Relaxed crystal structures

RbBaIrH6 (F-43m), relaxed in r2SCAN:
{"group": "F-43m", "cell": {"a": 8.16}, "sites": [["Rb", "4a", 0, 0, 0], ["Ba", "4b", 0.5, 0.5, 0.5], ["Ir", "4c", 0.25, 0.25, 0.25], ["H", "24g", 0.0443, 0.25, 0.25]]}

Rb2SiH6 (Fm-3m), relaxed in r2SCAN:
{"group": "Fm-3m", "cell": {"a": 8.112}, "sites": [["Rb", "8c", 0.25, 0.25, 0.25], ["Si", "4a", 0, 0, 0], ["H", "24e", 0.198, 0, 0]]}

Rb3PtH5 (P4/mbm), relaxed in r2SCAN:
{"group": "P4/mbm", "cell": {"a": 7.728, "c": 5.959}, "sites": [["Rb", "2a", 0, 0, 0], ["Rb", "4h", 0.184, 0.684, 0.5], ["Pt", "2d", 0, 0.5, 0], ["H", "2b", 0, 0, 0.5], ["H", "8k", 0.3921, 0.8921, 0.1932]]}

Rb2GeH6 (Fm-3m), relaxed in r2SCAN:
{"group": "Fm-3m", "cell": {"a": 8.201}, "sites": [["Rb", "8c", 0.25, 0.25, 0.25], ["Ge", "4a", 0, 0, 0], ["H", "24e", 0.2055, 0, 0]]}

Rb2MgCdH6 (Fm-3m), relaxed in r2SCAN:
{"group": "Fm-3m", "cell": {"a": 8.282}, "sites": [["Rb", "8c", 0.25, 0.25, 0.25], ["Cd", "4a", 0, 0, 0], ["Mg", "4b", 0.5, 0.5, 0.5], ["H", "24e", 0.2528, 0, 0]]}

RbBH4 (F-43m), relaxed in r2SCAN:
{"group": "F-43m", "cell": {"a": 6.934}, "sites": [["Rb", "4b", 0.5, 0.5, 0.5], ["B", "4a", 0, 0, 0], ["H", "16e", 0.102, 0.102, 0.102]]}

RbGaH2 (Pnma), relaxed in r2SCAN:
{"group": "Pnma", "cell": {"a": 7.476, "b": 4.486, "c": 9.455}, "sites": [["Rb", "4c", 0.3761, 0.75, 0.1747], ["Ga", "4c", 0.0629, 0.25, 0.0342], ["H", "4c", 0.1006, 0.25, 0.2058], ["H", "4c", 0.2753, 0.25, 0.982]]}

RbInH2 (Pnma), relaxed in r2SCAN:
{"group": "Pnma", "cell": {"a": 8.285, "b": 5.099, "c": 8.488}, "sites": [["Rb", "4c", 0.3756, 0.75, 0.1363], ["In", "4c", 0.0595, 0.25, 0.0507], ["H", "4c", 0.0847, 0.25, 0.2642], ["H", "4c", 0.2747, 0.25, 0.992]]}

RbNaGa2H4 (P21/m), relaxed in r2SCAN:
{"group": "P2_1/m", "cell": {"a": 6.597, "b": 4.507, "c": 10.181, "beta": 84.18}, "sites": [["Na", "2e", 0.443, 0.25, 0.2345], ["Rb", "2e", 0.923, 0.75, 0.3122], ["Ga", "2e", -0.0164, 0.25, 0.0524], ["Ga", "2e", 0.5722, 0.25, 0.5298], ["H", "2e", 0.1329, 0.25, 0.1754], ["H", "2e", 0.5676, 0.25, 0.693], ["H", "2e", 0.77, 0.25, 0.1552], ["H", "2e", 0.8156, 0.25, 0.4886]]}
